Relaxed point defects in NbRuB (Pmma)

Each is one defect in a periodic cell, named by the atoms that it adds and removes. Nearby atoms may have rearranged, and its site needn't be the most stable one. Unless it was free, the lattice is the bulk crystal's, which may come from another functional.

One Nb vacancy (B36Nb35Ru36), relaxed in r2SCAN:
107
Lattice="0 9.447 6.3692 0 18.894 0 -10.9094 -9.447 -12.7384" pbc="T T T"
Ru -9.539 -6.301 -10.029
Ru -9.541 -3.126 -10.024
Ru -9.559 0.003 -10.022
Ru -9.559 3.146 -10.022
Ru -9.541 6.275 -10.024
Ru -9.539 9.45 -10.029
B -8.188 -1.546 -9.257
B -8.188 4.695 -9.257
B -8.178 -4.716 -9.211
B -8.192 1.575 -9.248
B -8.178 7.865 -9.211
B -8.208 11.022 -9.246
Nb -10.433 -1.555 -7.79
Nb -10.456 1.575 -7.801
Nb -10.433 4.704 -7.79
Nb -10.396 7.908 -7.814
Nb -10.396 14.135 -7.814
Ru -8.183 -3.079 -7.668
Ru -8.178 0.022 -7.653
Ru -8.178 3.127 -7.653
Ru -8.183 6.228 -7.668
Ru -8.227 9.505 -7.661
Ru -8.227 12.538 -7.661
B -6.375 -3.157 -6.063
B -10.011 0.009 -6.065
B -10.011 3.14 -6.065
B -9.99 6.307 -6.072
B -6.375 6.306 -6.063
B -10.025 9.521 -6.096
B -6.367 9.458 -6.056
B -10.025 12.522 -6.096
B -6.367 12.586 -6.056
B -9.99 15.736 -6.072
B -6.345 0.004 -6.041
B -6.345 3.145 -6.041
Nb -8.195 7.888 -5.474
Nb -8.209 11.022 -5.476
Nb -8.195 14.155 -5.474
Nb -8.194 1.575 -5.437
Nb -8.198 4.71 -5.423
Nb -8.198 17.333 -5.423
Nb -4.993 -1.595 -4.936
Nb -4.923 1.575 -4.942
Nb -4.993 4.744 -4.936
Nb -4.978 7.885 -4.946
Nb -4.968 11.022 -4.948
Nb -4.978 14.158 -4.946
Ru -6.81 3.126 -3.654
Ru -6.828 6.328 -3.653
Ru -6.824 9.463 -3.651
Ru -6.824 12.58 -3.651
Ru -6.828 15.715 -3.653
Ru -6.81 18.917 -3.654
Ru -4.093 -0.018 -2.713
Ru -4.093 3.167 -2.713
Ru -4.09 6.323 -2.717
Ru -4.086 9.466 -2.71
Ru -4.086 12.577 -2.71
Ru -4.09 15.72 -2.717
Nb -5.979 4.697 -1.425
Nb -5.933 7.882 -1.42
Nb -5.913 11.022 -1.418
Nb -5.933 14.161 -1.42
Nb -5.979 17.346 -1.425
Nb -5.939 20.469 -1.431
Nb -2.728 1.575 -0.948
Nb -2.727 4.717 -0.914
Nb -2.72 7.871 -0.915
Nb -2.711 11.022 -0.865
Nb -2.72 14.172 -0.915
Nb -2.727 17.326 -0.914
B -0.877 9.508 -0.356
B -0.877 12.536 -0.356
B -0.912 3.143 -0.305
B -4.567 6.288 -0.318
B -0.892 6.312 -0.328
B -4.532 9.438 -0.294
B -4.532 12.605 -0.294
B -0.892 15.731 -0.328
B -4.567 15.755 -0.318
B -4.559 18.896 -0.318
B -0.912 18.9 -0.305
B -4.559 22.041 -0.318
Ru -2.725 6.266 1.293
Ru -2.723 9.295 1.304
Ru -2.723 12.748 1.304
Ru -2.725 15.777 1.293
Ru -2.727 18.921 1.286
Ru -2.727 22.016 1.286
Nb -0.47 4.726 1.421
Nb -0.463 7.876 1.411
Nb -0.525 11.022 1.384
Nb -0.463 14.167 1.411
Nb -0.47 17.318 1.421
Nb -0.468 20.469 1.447
B -2.721 11.022 2.742
B -2.736 7.835 2.9
B -2.736 14.208 2.9
B -2.683 17.358 2.895
B -2.65 20.469 2.936
B -2.683 23.579 2.895
Ru -1.378 9.424 3.656
Ru -1.378 12.619 3.656
Ru -1.352 15.739 3.651
Ru -1.34 18.863 3.668
Ru -1.34 22.074 3.668
Ru -1.352 25.198 3.651
